Relaxed structures: P21/c Mg3P2O8(011) on P63mc ZnO(11-20)

1 cell of Mg3P2O8(011) on 2 of ZnO(11-20), with [100] along [0001]; the film is strained by +4.4% and −0.7% in the plane and −1.5% along its normal. The learned potential PET-MAD placed the film on the substrate, for up to three pairs of terminations. DFT then relaxed up to 6 Å on each side of the interface, with the rest of the substrate held and the rest of the film rigid, and the same atoms of each slab alone.

The interface (24 Mg, 120 O, 16 P and 56 Zn atoms), relaxed in r2SCAN+rVV10:
216
Lattice="5.2019 0 0 0 11.1961 0 0 0 57.6" pbc="T T F"
O 3.242 0.98 6.572
O 0.642 4.628 6.575
O 3.242 6.578 6.572
O 0.642 10.227 6.575
Zn 5.065 0.711 6.818
Zn 2.465 4.895 6.82
Zn 5.065 6.309 6.818
Zn 2.465 10.493 6.82
Zn 2.601 1.911 8.143
Zn 0 3.692 8.141
Zn 2.601 7.509 8.143
Zn 0 9.29 8.141
O 0.631 1.843 8.194
O 3.232 3.761 8.193
O 0.631 7.442 8.194
O 3.232 9.359 8.193
O 3.218 0.95 9.79
Zn 5.193 0.916 9.824
O 0.618 4.651 9.791
Zn 2.592 4.683 9.825
O 3.218 6.548 9.79
Zn 5.193 6.514 9.824
O 0.618 10.249 9.791
Zn 2.592 10.281 9.825
O 0.627 1.866 11.413
Zn 2.603 1.866 11.413
Zn 0.002 3.732 11.413
O 3.228 3.732 11.413
O 0.627 7.464 11.413
Zn 2.603 7.464 11.413
Zn 0.002 9.33 11.413
O 3.228 9.33 11.413
Zn 0.002 0.933 13.029
O 3.228 0.933 13.029
O 0.627 4.665 13.029
Zn 2.603 4.665 13.029
Zn 0.002 6.531 13.029
O 3.228 6.531 13.029
O 0.627 10.263 13.029
Zn 2.603 10.263 13.029
O 0.627 1.866 14.645
Zn 2.603 1.866 14.645
Zn 0.002 3.732 14.645
O 3.228 3.732 14.645
O 0.627 7.464 14.645
Zn 2.603 7.464 14.645
Zn 0.002 9.33 14.645
O 3.228 9.33 14.645
Zn 0.002 0.933 16.261
O 3.228 0.933 16.261
O 0.627 4.665 16.261
Zn 2.603 4.665 16.261
Zn 0.002 6.531 16.261
O 3.228 6.531 16.261
O 0.627 10.263 16.261
Zn 2.603 10.263 16.261
O 0.627 1.866 17.877
Zn 2.603 1.866 17.877
Zn 0.002 3.732 17.877
O 3.228 3.732 17.877
O 0.627 7.464 17.877
Zn 2.603 7.464 17.877
Zn 0.002 9.33 17.877
O 3.228 9.33 17.877
Zn 0.002 0.933 19.493
O 3.228 0.933 19.493
O 0.627 4.665 19.493
Zn 2.603 4.665 19.493
Zn 0.002 6.531 19.493
O 3.228 6.531 19.493
O 0.627 10.263 19.493
Zn 2.603 10.263 19.493
O 0.627 1.866 21.109
Zn 2.603 1.866 21.109
Zn 0.002 3.732 21.109
O 3.228 3.732 21.109
O 0.627 7.464 21.109
Zn 2.603 7.464 21.109
Zn 0.002 9.33 21.109
O 3.228 9.33 21.109
O 3.234 0.922 22.686
Zn 5.199 0.925 22.709
O 0.642 4.673 22.714
O 3.217 6.536 22.745
Zn 5.195 6.529 22.723
O 0.628 10.256 22.719
Zn 2.602 10.262 22.715
Zn 2.619 4.663 22.752
O 0.658 1.9 24.256
Zn 2.617 1.942 24.255
Zn 0.038 3.752 24.334
O 3.209 9.274 24.302
Zn 5.181 9.281 24.28
O 3.258 3.805 24.427
O 0.584 7.417 24.373
Zn 2.563 7.41 24.388
O 3.338 0.932 25.736
Zn 2.582 10.34 25.83
Zn 0.09 0.913 25.906
O 0.608 10.218 25.915
O 0.683 4.689 25.969
Zn 5.119 6.491 26.016
Zn 2.656 4.649 26.14
O 3.136 6.55 26.09
O 0.998 1.899 27.279
Zn 4.929 9.163 27.262
Zn 2.866 1.901 27.413
Zn 0.077 3.483 27.351
Zn 2.272 7.592 27.53
O 3.046 9.335 27.45
O 0.411 7.451 27.61
O 3.452 3.786 27.793
O 3.934 0.456 28.307
Mg 2.492 10.344 29.081
O 0.854 0.166 29.733
P 4.632 0.758 29.676
O 4.678 2.234 29.906
Mg 3.73 3.857 29.864
O 1.991 8.627 29.853
O 3.65 0.001 30.637
O 2.036 3.006 30.725
O 0.201 4.826 30.758
O 2.71 5.345 30.834
P 1.581 4.36 31.29
P 1.89 8.551 31.376
Mg 1.889 0.773 31.508
Mg 4.345 6.392 31.568
O 0.758 7.597 31.83
O 3.281 8.136 31.914
O 1.453 9.907 32.008
O 0.267 1.417 32.563
Mg 4.833 9.183 32.69
O 1.55 4.299 32.842
O 2.951 1.542 33.117
O 4.189 5.967 33.488
P 4.346 1.067 33.561
O 4.27 10.737 33.766
Mg 1.379 2.537 33.901
Mg 2.44 5.312 34.338
O 4.701 8.263 34.531
P 4.699 6.735 34.736
O 4.809 1.794 34.842
O 0.921 6.33 35.127
O 2.21 3.598 35.347
Mg 4.103 9.823 35.544
O 3.647 6.319 35.785
O 2.338 8.991 36.268
O 2.949 0.157 36.402
O 0.462 10.732 36.405
Mg 4.64 1.329 36.872
P 2.205 3.517 36.883
Mg 2.04 6.93 36.871
P 1.872 10.341 36.858
O 1.126 2.507 37.337
O 3.614 3.126 37.341
O 1.735 4.866 37.473
O 0.432 7.536 37.957
Mg 5.175 4.035 38.197
O 1.864 10.257 38.394
O 3.156 7.532 38.611
O 4.47 0.86 38.903
P 4.579 7.123 39.005
O 4.572 5.594 39.208
Mg 1.635 8.543 39.403
Mg 2.729 0.158 39.777
O 4.989 3.108 39.971
P 4.988 1.58 40.175
O 5.097 7.835 40.281
O 1.21 1.175 40.567
O 2.498 9.64 40.786
Mg 4.391 4.668 40.984
O 3.935 1.165 41.224
O 2.626 3.836 41.707
O 0.75 5.577 41.845
O 3.237 6.198 41.842
Mg 2.328 1.775 42.31
P 2.16 5.186 42.298
Mg 4.928 7.37 42.311
P 2.493 9.559 42.322
O 1.414 8.549 42.777
O 3.902 9.167 42.781
O 2.024 10.908 42.912
O 0.72 2.382 43.397
Mg 0.262 10.076 43.637
O 2.152 5.103 43.833
O 3.445 2.377 44.05
O 4.758 6.901 44.343
P 4.867 1.968 44.444
O 4.86 0.439 44.648
Mg 1.923 3.388 44.843
Mg 3.033 6.179 45.24
O 0.057 9.152 45.425
P 0.081 7.622 45.617
O 0.174 2.723 45.699
O 1.516 7.224 45.983
O 2.786 4.431 46.269
Mg 4.718 10.727 46.503
O 4.245 7.173 46.676
O 2.933 9.977 47.191
O 1.078 0.541 47.329
O 3.583 1.106 47.405
Mg 5.199 2.3 47.633
Mg 2.623 7.898 47.746
P 2.71 4.418 47.812
P 2.474 0.111 47.871
O 1.538 3.515 48.275
O 4.095 3.977 48.337
O 2.298 5.811 48.314
O 0.928 8.469 48.696
Mg 0.413 5.189 48.874
O 2.402 0.005 49.382
O 3.673 8.466 49.483
P 5.133 8.06 49.85
O 5.144 6.549 50.049
Mg 2.109 9.466 50.139
O 0.473 8.856 51.041

The strained slab of P21/c Mg3P2O8(011) alone (24 Mg, 64 O and 16 P atoms), relaxed in r2SCAN+rVV10:
104
Lattice="5.2019 0 0 0 11.1961 0 0 0 36" pbc="T T F"
O 3.895 11.066 6.547
Mg 2.253 10.449 7.436
O 4.421 2.166 7.546
P 4.434 0.656 7.744
O 0.692 0.254 8.106
O 1.95 8.721 8.211
Mg 3.943 3.536 8.709
O 3.443 0.241 8.899
O 2.057 2.909 9.27
O 0.262 4.743 9.251
O 2.817 5.207 9.306
P 1.88 8.611 9.721
Mg 1.743 0.823 9.843
P 1.647 4.302 9.775
Mg 4.36 6.42 9.955
O 0.767 7.621 10.181
O 3.274 8.176 10.259
O 1.427 9.943 10.404
O 0.116 1.557 10.913
Mg 4.832 9.191 11.083
O 1.577 4.29 11.317
O 2.846 1.504 11.604
O 4.186 5.997 11.889
P 4.28 1.101 11.972
O 4.302 10.766 12.16
Mg 1.328 2.54 12.351
Mg 2.434 5.332 12.748
O 4.694 8.283 12.941
P 4.693 6.755 13.146
O 4.802 1.814 13.252
O 0.915 6.35 13.537
O 2.203 3.618 13.757
Mg 4.096 9.843 13.954
O 3.641 6.339 14.195
O 2.332 9.01 14.678
O 2.942 0.176 14.812
O 0.455 10.751 14.815
Mg 4.633 1.349 15.282
P 2.198 3.537 15.293
Mg 2.034 6.949 15.281
P 1.866 10.361 15.268
O 1.12 2.527 15.747
O 3.607 3.145 15.751
O 1.729 4.886 15.883
O 0.425 7.556 16.367
Mg 5.169 4.054 16.607
O 1.858 10.277 16.804
O 3.15 7.552 17.021
O 4.463 0.88 17.313
P 4.572 7.142 17.415
O 4.566 5.614 17.618
Mg 1.628 8.562 17.813
Mg 2.722 0.177 18.187
O 4.982 3.128 18.381
P 4.981 1.6 18.585
O 5.09 7.855 18.691
O 1.203 1.195 18.977
O 2.491 9.659 19.196
Mg 4.385 4.688 19.394
O 3.929 1.184 19.634
O 2.62 3.856 20.117
O 0.743 5.596 20.255
O 3.23 6.218 20.252
Mg 2.322 1.795 20.72
P 2.154 5.206 20.708
Mg 4.922 7.39 20.721
P 2.487 9.578 20.732
O 1.408 8.568 21.187
O 3.896 9.187 21.191
O 2.017 10.927 21.322
O 0.713 2.401 21.806
Mg 0.255 10.096 22.047
O 2.146 5.122 22.243
O 3.438 2.397 22.46
O 4.752 6.921 22.753
P 4.86 1.988 22.854
O 4.854 0.459 23.058
Mg 1.917 3.408 23.253
Mg 3.027 6.199 23.65
O 0.05 9.171 23.835
P 0.075 7.642 24.027
O 0.168 2.743 24.109
O 1.51 7.243 24.392
O 2.779 4.451 24.679
Mg 4.712 10.747 24.913
O 4.238 7.192 25.086
O 2.927 9.997 25.601
O 1.071 0.561 25.739
O 3.576 1.125 25.815
Mg 5.192 2.319 26.043
P 2.704 4.438 26.222
Mg 2.616 7.918 26.156
P 2.468 0.131 26.281
O 1.531 3.535 26.685
O 4.088 3.997 26.747
O 2.292 5.831 26.724
O 0.921 8.488 27.106
Mg 0.407 5.208 27.285
O 2.395 0.024 27.792
O 3.667 8.486 27.893
P 5.127 8.08 28.26
O 5.138 6.569 28.459
Mg 2.102 9.486 28.549
O 0.466 8.876 29.45
